Relaxed structures from a DFT study of an adlayer of WCp on W(110)

They can include metastable forms and reference structures, such as a clean host or a free molecule. Learned potentials proposed many of the starting structures, and made any amorphous part.

A slab (C30H30W106), relaxed in rev-vdW-DF2 with the first 50 atoms held:
166
Lattice="13.7347 0 0 -4.5782 12.9492 0 0 0 27.5" pbc="T T F"
W 0 0 6
W 2.747 0 6
W 5.494 0 6
W 8.241 0 6
W 10.988 0 6
W -0.916 2.59 6
W 1.831 2.59 6
W 4.578 2.59 6
W 7.325 2.59 6
W 10.072 2.59 6
W -1.831 5.18 6
W 0.916 5.18 6
W 3.663 5.18 6
W 6.41 5.18 6
W 9.156 5.18 6
W -2.747 7.769 6
W 0 7.769 6
W 2.747 7.769 6
W 5.494 7.769 6
W 8.241 7.769 6
W -3.663 10.359 6
W -0.916 10.359 6
W 1.831 10.359 6
W 4.578 10.359 6
W 7.325 10.359 6
W 0.916 1.295 8.243
W 3.663 1.295 8.243
W 6.41 1.295 8.243
W 9.157 1.295 8.243
W 11.903 1.295 8.243
W 0 3.885 8.243
W 2.747 3.885 8.243
W 5.494 3.885 8.243
W 8.241 3.885 8.243
W 10.988 3.885 8.243
W -0.916 6.475 8.243
W 1.831 6.475 8.243
W 4.578 6.475 8.243
W 7.325 6.475 8.243
W 10.072 6.475 8.243
W -1.831 9.064 8.243
W 0.916 9.064 8.243
W 3.663 9.064 8.243
W 6.409 9.064 8.243
W 9.157 9.064 8.243
W -2.747 11.654 8.243
W 0 11.654 8.243
W 2.747 11.654 8.243
W 5.494 11.654 8.243
W 8.241 11.654 8.243
W 0.004 0.009 10.472
W 2.757 -0.001 10.501
W 5.49 0.004 10.496
W 8.248 0.013 10.479
W 10.992 0.01 10.489
W 1.833 2.595 10.49
W 4.588 2.58 10.503
W 7.334 2.588 10.461
W 10.064 2.592 10.459
W 12.806 2.603 10.51
W -1.825 5.176 10.5
W 0.898 5.174 10.491
W 3.651 5.181 10.48
W 6.412 5.165 10.479
W 9.155 5.165 10.479
W -2.737 7.782 10.475
W 0.005 7.763 10.472
W 2.737 7.779 10.5
W 5.497 7.774 10.483
W 8.242 7.769 10.491
W 1.815 10.34 10.485
W -3.653 10.368 10.483
W -0.909 10.353 10.461
W 4.574 10.358 10.504
W 7.32 10.354 10.487
W 0.925 1.308 12.617
W 11.923 1.28 12.633
W 2.774 3.887 12.623
W 5.497 3.886 12.637
W 4.653 6.443 12.593
W 10.07 6.479 12.649
W 6.414 9.064 12.639
W 8.238 11.648 12.624
W -2.777 11.675 12.625
W 2.747 11.658 12.624
W 3.684 1.298 12.74
W 6.461 1.323 12.729
W 9.176 1.297 12.689
W 8.238 3.888 12.694
W 10.941 3.853 12.743
W -0.933 6.507 12.726
W 1.879 6.489 12.694
W 7.339 6.473 12.737
W -1.857 9.068 12.679
W 0.859 9.05 12.716
W 9.154 9.076 12.742
W -0.042 11.633 12.726
W 5.516 11.674 12.724
W -0.008 3.919 12.762
W 3.668 9.041 12.785
C 2.129 7.814 14.507
H 2.263 6.593 14.595
W 1.89 10.527 14.747
H 0.841 3.57 14.786
W 11.837 5.201 14.801
W 9.08 5.46 14.806
W 10.684 7.815 14.793
W 3.765 12.663 14.768
W 0.956 12.934 14.835
H 4.348 8.27 14.918
H 3.04 1.935 15.049
C 3.293 8.562 15.099
H -0.021 8.035 15.151
H -3.76 10.808 15.246
C 0.995 8.407 15.267
H 6.806 12.514 15.339
H 7.112 3.185 15.36
C 0.013 3.978 15.422
H 6.099 5.715 15.409
H -1.138 10.136 15.465
H 12.387 2.215 15.616
C 3.692 1.298 15.668
H 10.175 1.955 15.664
H -1.99 12.309 15.686
C -3.349 9.976 15.817
C -1.082 3.216 15.94
C 7.522 4.041 15.892
C 6.999 5.374 15.919
C -1.974 9.61 15.922
C 5.88 12.694 15.884
H 0.824 5.986 16.026
C -1.152 12.898 16.043
C 9.824 1.009 16.069
C 0.078 5.209 16.155
H 5.291 2.725 16.315
C 2.898 9.181 16.348
C 4.854 1.733 16.371
C 1.487 9.07 16.456
H 5.326 10.642 16.54
C 5.1 11.705 16.538
C 9.619 9.067 16.588
C 8.682 4.028 16.718
H 8.537 9.095 16.681
C 7.845 6.164 16.751
C -1.901 8.474 16.786
C 8.649 0.789 16.859
H 9.311 3.176 16.924
C 12.014 3.996 16.933
C -0.142 12.483 16.948
H 7.699 7.215 16.976
C -1.003 5.222 17.071
H -0.994 7.978 17.109
H 3.573 9.538 17.12
C 3.986 12.346 17.145
C 5.321 0.642 17.15
H 7.952 1.549 17.191
C 8.878 5.324 17.245
C 10.512 8.147 17.195
H 0.881 9.372 17.309
H -0.086 11.519 17.444
H 11.162 3.693 17.532
H 3.199 11.859 17.714
H 6.164 0.656 17.833
H -1.235 6.006 17.786
H 9.682 5.595 17.918
H 10.242 7.359 17.885

A slab (C30H30W106), relaxed in rev-vdW-DF2 with the first 50 atoms held:
166
Lattice="13.7347 0 0 -4.5782 12.9492 0 0 0 27.5" pbc="T T F"
W 0 0 6
W 2.747 0 6
W 5.494 0 6
W 8.241 0 6
W 10.988 0 6
W -0.916 2.59 6
W 1.831 2.59 6
W 4.578 2.59 6
W 7.325 2.59 6
W 10.072 2.59 6
W -1.831 5.18 6
W 0.916 5.18 6
W 3.663 5.18 6
W 6.41 5.18 6
W 9.156 5.18 6
W -2.747 7.769 6
W 0 7.769 6
W 2.747 7.769 6
W 5.494 7.769 6
W 8.241 7.769 6
W -3.663 10.359 6
W -0.916 10.359 6
W 1.831 10.359 6
W 4.578 10.359 6
W 7.325 10.359 6
W 0.916 1.295 8.243
W 3.663 1.295 8.243
W 6.41 1.295 8.243
W 9.157 1.295 8.243
W 11.903 1.295 8.243
W 0 3.885 8.243
W 2.747 3.885 8.243
W 5.494 3.885 8.243
W 8.241 3.885 8.243
W 10.988 3.885 8.243
W -0.916 6.475 8.243
W 1.831 6.475 8.243
W 4.578 6.475 8.243
W 7.325 6.475 8.243
W 10.072 6.475 8.243
W -1.831 9.064 8.243
W 0.916 9.064 8.243
W 3.663 9.064 8.243
W 6.409 9.064 8.243
W 9.157 9.064 8.243
W -2.747 11.654 8.243
W 0 11.654 8.243
W 2.747 11.654 8.243
W 5.494 11.654 8.243
W 8.241 11.654 8.243
W 0.002 0.001 10.479
W 5.484 0.006 10.492
W 8.236 0.007 10.486
W 10.986 0.011 10.502
W 1.835 2.589 10.479
W 4.581 2.592 10.492
W 7.333 2.59 10.455
W 10.057 2.59 10.458
W 12.804 2.589 10.495
W 0.887 5.176 10.492
W 3.637 5.199 10.499
W 6.404 5.179 10.49
W 9.148 5.169 10.488
W 11.879 5.165 10.464
W -2.736 7.769 10.476
W 0.019 7.771 10.512
W 2.734 7.777 10.509
W 5.493 7.767 10.486
W 8.241 7.769 10.499
W -0.896 10.343 10.468
W -3.652 10.358 10.492
W 1.827 10.356 10.477
W 4.6 10.386 10.457
W 7.332 10.358 10.485
W -1.82 12.938 10.498
W 0.908 1.283 12.61
W 2.725 3.873 12.622
W 5.451 3.923 12.622
W 3.728 9.126 12.593
W 6.458 9.073 12.63
W 8.234 11.649 12.641
W -2.761 11.657 12.633
W 9.161 1.307 12.705
W 11.911 1.268 12.652
W 6.453 1.37 12.696
W -0.012 3.848 12.689
W 10.938 3.834 12.721
W 8.236 3.902 12.694
W -0.969 6.405 12.654
W 4.575 6.443 12.681
W 7.328 6.482 12.724
W 10.062 6.515 12.696
W -1.826 9.099 12.703
W 9.181 9.086 12.722
W -0.002 11.641 12.7
W 2.713 11.645 12.688
W 5.479 11.673 12.721
W 3.69 1.287 12.785
W 1.785 6.418 12.839
W 0.92 9.086 12.815
C 3.175 7.216 14.449
C 2.835 8.688 14.462
H 3.711 9.394 14.649
W 5.516 0.132 14.709
W 3.66 12.816 14.73
H 2.827 1.741 14.829
W 11.908 5.033 14.846
W 9.179 5.377 14.808
W -0.228 7.586 14.757
H 4.188 6.932 14.853
W 10.918 7.785 14.907
H 6.76 3.469 15.06
H 0.873 3.584 15.197
C 2.021 6.604 15.224
C 1.666 8.911 15.327
H 12.445 1.992 15.36
H 6.27 6.145 15.392
H -3.412 10.75 15.42
H 6.403 11.571 15.428
C 3.603 1.227 15.451
H 2.148 5.595 15.618
C 7.311 4.173 15.682
H -1.862 12.144 15.731
C -0.037 3.801 15.766
H 1.506 9.904 15.756
C 12.554 2.949 15.867
C 7.065 5.569 15.866
C 5.523 11.954 15.948
H 4.992 2.911 15.957
C -3.088 9.879 15.983
H -0.852 10.039 15.959
C -1.097 12.86 16
C 4.698 1.879 16.109
C 1.426 7.669 16.071
H 10.595 1.165 16.226
C -1.74 9.476 16.246
H 4.272 10.117 16.241
C 9.909 0.344 16.394
C 4.396 11.188 16.369
H 8.867 2.836 16.495
C 8.42 3.821 16.493
C -0.245 4.911 16.645
H 8.684 9.013 16.582
C 9.769 8.951 16.607
C 11.644 3.548 16.772
C 8.018 6.062 16.8
H 0.472 5.679 16.895
C -0.042 12.682 16.932
C 5.277 0.949 17.012
C -1.793 8.274 17.027
C 8.661 0.398 17.081
H 10.702 3.126 17.092
C 3.506 12.049 17.066
C -1.519 4.757 17.25
C 8.854 4.978 17.192
H 8.05 7.076 17.183
H 1.374 7.626 17.165
C 10.564 7.946 17.23
H -0.95 7.77 17.493
H 0.153 11.777 17.505
H 2.571 11.755 17.532
H 8.227 1.272 17.556
H 6.118 1.142 17.669
H 10.203 7.113 17.82
H 9.662 5.019 17.914
H 11.781 5.434 17.98

A slab (C35H35W107), relaxed in rev-vdW-DF2 with the first 50 atoms held:
177
Lattice="13.7347 0 0 -4.5782 12.9492 0 0 0 27.5" pbc="T T F"
W 0 0 6
W 2.747 0 6
W 5.494 0 6
W 8.241 0 6
W 10.988 0 6
W -0.916 2.59 6
W 1.831 2.59 6
W 4.578 2.59 6
W 7.325 2.59 6
W 10.072 2.59 6
W -1.831 5.18 6
W 0.916 5.18 6
W 3.663 5.18 6
W 6.41 5.18 6
W 9.156 5.18 6
W -2.747 7.769 6
W 0 7.769 6
W 2.747 7.769 6
W 5.494 7.769 6
W 8.241 7.769 6
W -3.663 10.359 6
W -0.916 10.359 6
W 1.831 10.359 6
W 4.578 10.359 6
W 7.325 10.359 6
W 0.916 1.295 8.243
W 3.663 1.295 8.243
W 6.41 1.295 8.243
W 9.157 1.295 8.243
W 11.903 1.295 8.243
W 0 3.885 8.243
W 2.747 3.885 8.243
W 5.494 3.885 8.243
W 8.241 3.885 8.243
W 10.988 3.885 8.243
W -0.916 6.475 8.243
W 1.831 6.475 8.243
W 4.578 6.475 8.243
W 7.325 6.475 8.243
W 10.072 6.475 8.243
W -1.831 9.064 8.243
W 0.916 9.064 8.243
W 3.663 9.064 8.243
W 6.409 9.064 8.243
W 9.157 9.064 8.243
W -2.747 11.654 8.243
W 0 11.654 8.243
W 2.747 11.654 8.243
W 5.494 11.654 8.243
W 8.241 11.654 8.243
W 0.015 0.022 10.437
W -0.021 7.748 10.446
W 5.487 0.002 10.495
W 8.252 0.008 10.485
W 10.993 0.003 10.503
W -0.902 2.607 10.494
W 1.86 2.605 10.482
W 4.583 2.579 10.493
W 7.309 2.584 10.483
W 10.087 2.59 10.518
W 0.933 5.173 10.5
W 3.685 5.177 10.495
W 6.416 5.188 10.475
W 9.152 5.186 10.488
W 11.9 5.176 10.492
W 2.749 7.752 10.483
W 5.482 7.758 10.487
W 8.244 7.781 10.47
W 10.973 7.796 10.465
W 4.577 10.35 10.481
W 7.308 10.343 10.491
W -0.935 10.371 10.49
W 1.832 10.354 10.469
W 10.062 10.368 10.506
W -1.833 12.943 10.47
W 0.939 1.323 12.629
W 9.145 1.281 12.623
W -0.908 6.478 12.605
W 1.855 6.45 12.631
W -1.851 9.034 12.631
W 0.869 8.997 12.623
W 8.275 11.703 12.64
W 3.649 1.25 12.711
W 8.228 3.85 12.725
W 0.031 3.903 12.707
W 5.496 3.902 12.703
W 10.986 3.915 12.715
W 4.594 6.492 12.72
W 7.349 6.512 12.697
W 10.062 6.496 12.677
W 3.628 9.076 12.731
W 6.4 9.076 12.674
W 0.036 11.592 12.702
W 2.742 11.651 12.656
W 6.384 1.305 12.765
W 11.919 1.313 12.811
W 2.76 3.903 12.754
W 9.132 9.07 12.782
W 5.506 11.633 12.779
W -2.727 11.669 12.799
C 10.302 0.41 14.457
C -2.983 9.887 14.468
W 1.859 10.215 14.578
W 0.105 0.07 14.724
H 7.128 0.668 14.701
W 9.117 5.154 14.727
W 7.467 10.53 14.672
H 9.425 1.07 14.758
W 4.61 2.516 14.793
W 6.404 5.296 14.795
H -2.096 9.245 14.774
W 1.805 2.512 14.86
H 3.889 6.982 15.038
C 11.594 0.973 15.051
H 11.756 3.796 15.1
C 9.45 9.322 15.073
C -2.843 11.286 15.087
C 5.598 11.954 15.067
H 9.412 8.234 15.222
H 4.583 11.553 15.203
C 6.329 1.15 15.339
H -0.206 4.771 15.269
H 6.2 8.339 15.279
H 0.189 12.504 15.307
H 11.501 2.003 15.392
H -1.826 11.593 15.358
H -1.901 6.438 15.588
C 4.752 6.668 15.649
C 11.049 4.338 15.734
C 5.121 0.48 15.751
C 5.964 7.408 15.805
C 0.433 4.117 15.862
H 2.29 5.334 15.902
C 11.108 5.738 15.996
C 12.06 0.002 16.075
H 2.194 7.469 16.138
C -3.877 11.4 16.134
C 6.519 2.269 16.216
H 7.351 2.968 16.168
C 1.769 4.439 16.221
C 9.042 10.18 16.198
C 6.543 11.827 16.186
H -0.222 8.591 16.339
C 2.009 8.511 16.37
H 12.849 2.432 16.518
H 9.671 2.736 16.512
C 0.095 2.881 16.491
C 9.958 3.785 16.473
C 4.824 5.549 16.532
C 0.727 9.104 16.478
H 4.068 9.363 16.588
C 2.991 9.514 16.595
H 4.069 4.794 16.667
C 4.567 1.197 16.843
C 6.779 6.741 16.753
C 0.9 10.482 16.779
C 10.042 6.051 16.875
C 2.307 10.744 16.85
H 12.529 0.365 17.003
H 0.104 11.188 16.99
C 5.424 2.293 17.125
C 2.262 3.394 17.06
H 7.745 7.085 17.097
H 2.768 11.699 17.091
H -3.658 11.958 17.058
C 1.236 2.425 17.209
C 9.337 4.853 17.178
C 6.08 5.59 17.198
H 8.724 9.755 17.157
H 6.24 11.419 17.156
H 9.824 7.045 17.26
H 3.651 0.943 17.367
H 3.21 3.37 17.58
H 1.289 1.526 17.82
H 5.273 3.027 17.913
H 8.501 4.758 17.861
H 6.428 4.875 17.938

A slab (C35H35W107), relaxed in rev-vdW-DF2 with the first 50 atoms held:
177
Lattice="13.7347 0 0 -4.5782 12.9492 0 0 0 27.5" pbc="T T F"
W 0 0 6
W 2.747 0 6
W 5.494 0 6
W 8.241 0 6
W 10.988 0 6
W -0.916 2.59 6
W 1.831 2.59 6
W 4.578 2.59 6
W 7.325 2.59 6
W 10.072 2.59 6
W -1.831 5.18 6
W 0.916 5.18 6
W 3.663 5.18 6
W 6.41 5.18 6
W 9.156 5.18 6
W -2.747 7.769 6
W 0 7.769 6
W 2.747 7.769 6
W 5.494 7.769 6
W 8.241 7.769 6
W -3.663 10.359 6
W -0.916 10.359 6
W 1.831 10.359 6
W 4.578 10.359 6
W 7.325 10.359 6
W 0.916 1.295 8.243
W 3.663 1.295 8.243
W 6.41 1.295 8.243
W 9.157 1.295 8.243
W 11.903 1.295 8.243
W 0 3.885 8.243
W 2.747 3.885 8.243
W 5.494 3.885 8.243
W 8.241 3.885 8.243
W 10.988 3.885 8.243
W -0.916 6.475 8.243
W 1.831 6.475 8.243
W 4.578 6.475 8.243
W 7.325 6.475 8.243
W 10.072 6.475 8.243
W -1.831 9.064 8.243
W 0.916 9.064 8.243
W 3.663 9.064 8.243
W 6.409 9.064 8.243
W 9.157 9.064 8.243
W -2.747 11.654 8.243
W 0 11.654 8.243
W 2.747 11.654 8.243
W 5.494 11.654 8.243
W 8.241 11.654 8.243
W 0.015 0.022 10.437
W -0.02 7.747 10.447
W 5.487 0.002 10.495
W 8.253 0.008 10.485
W 10.994 0.003 10.504
W -0.903 2.607 10.495
W 1.861 2.605 10.481
W 4.583 2.579 10.494
W 7.31 2.583 10.482
W 10.087 2.59 10.519
W 0.933 5.173 10.499
W 3.685 5.177 10.494
W 6.417 5.187 10.475
W 9.153 5.185 10.488
W 11.9 5.176 10.493
W 2.749 7.753 10.482
W 5.481 7.758 10.487
W 8.244 7.78 10.471
W 10.973 7.797 10.464
W 4.577 10.35 10.481
W 7.308 10.342 10.491
W -0.935 10.372 10.49
W 1.832 10.354 10.469
W 10.062 10.368 10.505
W -1.833 12.943 10.47
W 0.94 1.323 12.629
W 9.146 1.281 12.624
W -0.907 6.48 12.603
W 1.858 6.451 12.632
W -1.851 9.034 12.63
W 0.87 8.998 12.624
W 8.276 11.701 12.64
W 3.65 1.25 12.711
W 0.035 3.904 12.704
W 5.496 3.903 12.703
W 8.226 3.85 12.722
W 10.987 3.919 12.723
W 4.593 6.493 12.714
W 7.345 6.511 12.7
W 10.061 6.498 12.674
W 3.628 9.075 12.735
W 6.399 9.075 12.675
W 0.036 11.592 12.702
W 2.743 11.65 12.656
W 6.385 1.305 12.766
W 11.92 1.311 12.809
W 2.761 3.903 12.754
W 9.132 9.069 12.783
W 5.508 11.633 12.779
W -2.726 11.669 12.799
C 10.307 0.41 14.457
C -2.981 9.885 14.468
W 1.858 10.216 14.578
W 0.108 0.068 14.723
H 7.127 0.658 14.688
W 9.116 5.155 14.722
W 7.469 10.528 14.674
H 9.431 1.071 14.758
W 4.614 2.517 14.793
W 6.398 5.298 14.8
H -2.093 9.243 14.773
W 1.808 2.511 14.861
C 11.602 0.971 15.05
H 11.775 3.785 15.02
H 3.899 6.979 15.114
C 9.453 9.321 15.075
C -2.839 11.285 15.086
C 5.601 11.955 15.068
H 9.416 8.232 15.225
H 4.586 11.555 15.204
C 6.331 1.146 15.327
H -0.176 4.794 15.283
H 6.21 8.336 15.294
H 0.184 12.507 15.303
H 11.514 1.999 15.394
H -1.822 11.591 15.357
H -1.88 6.42 15.547
C 5.123 0.481 15.746
C 11.063 4.319 15.663
C 4.768 6.671 15.711
C 5.988 7.406 15.826
C 0.457 4.131 15.872
H 2.333 5.321 15.911
C 11.135 5.714 15.957
C 12.065 -0.001 16.074
H 2.179 7.471 16.143
C -3.872 11.399 16.134
C 6.532 2.263 16.205
H 7.365 2.961 16.152
C 1.798 4.434 16.229
C 9.046 10.179 16.199
C 6.546 11.827 16.188
H 9.699 2.706 16.448
C 9.989 3.754 16.422
C 2.003 8.516 16.375
H -0.228 8.609 16.351
H 12.852 2.46 16.518
C 0.103 2.897 16.494
C 0.724 9.116 16.486
C 4.867 5.549 16.584
H 4.068 9.356 16.584
C 2.992 9.513 16.594
H 4.108 4.802 16.749
C 6.833 6.732 16.744
C 4.582 1.196 16.845
C 0.907 10.494 16.783
C 2.316 10.747 16.848
C 10.094 6.01 16.87
H 12.537 0.364 17
H 0.116 11.204 16.996
C 5.444 2.288 17.123
C 2.279 3.378 17.061
H 7.81 7.074 17.059
H 2.784 11.7 17.086
H -3.653 11.958 17.056
C 1.24 2.421 17.207
C 9.393 4.809 17.165
C 6.144 5.581 17.209
H 8.727 9.755 17.158
H 6.242 11.42 17.158
H 9.89 6.996 17.283
H 3.668 0.943 17.376
H 3.228 3.338 17.578
H 1.283 1.519 17.814
H 5.302 3.021 17.914
H 8.572 4.703 17.866
H 6.513 4.861 17.933

A slab (C40H40W108), relaxed in rev-vdW-DF2 with the first 50 atoms held:
188
Lattice="13.7347 0 0 -4.5782 12.9492 0 0 0 27.5" pbc="T T F"
W 0 0 6
W 2.747 0 6
W 5.494 0 6
W 8.241 0 6
W 10.988 0 6
W -0.916 2.59 6
W 1.831 2.59 6
W 4.578 2.59 6
W 7.325 2.59 6
W 10.072 2.59 6
W -1.831 5.18 6
W 0.916 5.18 6
W 3.663 5.18 6
W 6.41 5.18 6
W 9.156 5.18 6
W -2.747 7.769 6
W 0 7.769 6
W 2.747 7.769 6
W 5.494 7.769 6
W 8.241 7.769 6
W -3.663 10.359 6
W -0.916 10.359 6
W 1.831 10.359 6
W 4.578 10.359 6
W 7.325 10.359 6
W 0.916 1.295 8.243
W 3.663 1.295 8.243
W 6.41 1.295 8.243
W 9.157 1.295 8.243
W 11.903 1.295 8.243
W 0 3.885 8.243
W 2.747 3.885 8.243
W 5.494 3.885 8.243
W 8.241 3.885 8.243
W 10.988 3.885 8.243
W -0.916 6.475 8.243
W 1.831 6.475 8.243
W 4.578 6.475 8.243
W 7.325 6.475 8.243
W 10.072 6.475 8.243
W -1.831 9.064 8.243
W 0.916 9.064 8.243
W 3.663 9.064 8.243
W 6.409 9.064 8.243
W 9.157 9.064 8.243
W -2.747 11.654 8.243
W 0 11.654 8.243
W 2.747 11.654 8.243
W 5.494 11.654 8.243
W 8.241 11.654 8.243
W 0.015 0.022 10.491
W 2.751 -0.001 10.469
W 5.49 0.009 10.477
W 8.235 0.016 10.504
W 11.001 0.003 10.494
W -0.9 2.577 10.488
W 1.855 2.595 10.488
W 4.586 2.588 10.524
W 7.314 2.594 10.513
W 10.068 2.589 10.481
W -1.82 5.166 10.474
W 0.911 5.174 10.472
W 3.659 5.174 10.514
W 6.408 5.183 10.461
W 9.149 5.201 10.451
W -2.743 7.78 10.512
W -0.001 7.753 10.509
W 2.736 7.763 10.472
W 5.486 7.77 10.454
W 8.241 7.788 10.471
W -0.92 10.33 10.467
W 1.844 10.353 10.478
W 4.59 10.374 10.465
W 7.331 10.351 10.484
W 10.061 10.37 10.501
W 10.941 3.912 12.575
W 10.071 6.427 12.599
W 7.308 6.527 12.631
W 3.655 9.044 12.648
W 0.058 11.617 12.574
W 0.961 1.316 12.692
W 3.663 1.307 12.747
W 9.139 1.301 12.709
W -0.022 3.874 12.685
W 8.223 3.857 12.693
W 5.551 3.993 12.741
W 1.857 6.413 12.736
W -0.895 6.482 12.748
W 4.605 6.482 12.718
W -1.89 9.13 12.675
W 6.386 9.092 12.693
W 2.832 11.608 12.687
W 8.214 11.636 12.673
W -2.742 11.671 12.743
W 5.45 11.682 12.725
W 6.407 1.254 12.809
W 11.885 1.304 12.759
W 2.748 3.885 12.751
W 0.91 9.008 12.776
W 9.146 9.049 12.833
C 0.397 12.934 14.305
C 8.842 7.181 14.399
C -0.691 8.285 14.407
C -0.204 2.568 14.529
H 0.346 11.755 14.475
H 11.291 2.223 14.612
H -0.331 3.802 14.585
H 9.665 6.418 14.642
H -1.595 9.002 14.62
W 2.717 7.857 14.686
W 4.686 2.839 14.833
H 7.122 5.711 14.797
C 7.477 6.755 14.83
W 7.21 10.453 14.754
W 9.015 12.865 14.771
H 2.84 0.307 14.936
W 3.671 5.227 14.923
W 4.532 10.144 14.909
C 6.284 0.423 14.991
C 3.86 0.69 15.017
C 12.29 1.856 14.969
W 7.436 2.53 14.961
C -0.927 6.95 15.013
H 10.132 4.151 15.123
H -1.921 6.499 15.1
C 0.577 8.824 15.082
W -3.514 10.561 15.064
H 2.388 12.524 15.12
C 9.083 8.503 15.165
H 1.833 2.297 15.442
H 0.595 9.866 15.403
C 0.789 1.991 15.467
C 6.931 7.704 15.697
H 10.011 8.324 15.73
H 10.124 1.497 15.818
C 9.422 3.635 15.768
H 4.371 12.917 15.823
C 0.062 6.709 15.976
C 7.856 8.73 15.983
H -0.693 11.23 16.009
H 5.926 7.649 16.095
C 0.951 7.808 16.086
C 5.815 1.201 16.186
C 9.447 2.262 16.156
C 4.366 1.229 16.251
C 12.479 1.253 16.284
C 4.413 11.951 16.305
C -1.662 10.992 16.428
C 8.377 4.269 16.494
H 8.146 5.327 16.46
C 0.116 1.405 16.592
H 0.075 5.808 16.589
C 5.614 11.208 16.623
H 2.242 11.412 16.639
H 6.639 11.641 16.634
H 6.06 5.73 16.733
C 3.295 11.151 16.698
H 2.073 0.063 16.776
C 5.005 5.516 16.816
H -1.582 8.763 16.76
C -2.119 9.704 16.844
C -2.642 11.945 16.821
C 4.453 4.192 16.889
H 11.704 0.936 16.977
C 3.937 6.438 17.007
H 1.434 8.078 17.032
H 7.905 9.199 16.974
H 6.331 1.177 17.139
C 8.419 2.063 17.108
H 5.072 3.318 17.094
H 4.043 7.515 17.096
H 3.801 1.363 17.176
C 3.045 4.313 17.162
C 2.744 5.679 17.239
C 3.786 9.941 17.249
C 5.2 9.973 17.235
C 7.745 3.301 17.305
H 2.342 3.496 17.299
H 0.572 1.13 17.541
H 1.775 6.082 17.488
C -3.376 9.883 17.48
C -3.717 11.252 17.459
H 8.22 1.124 17.616
H 5.857 9.209 17.642
H 3.166 9.165 17.687
H 9.746 9.082 17.886
H 9.127 11.7 17.891
H 6.928 3.486 17.996
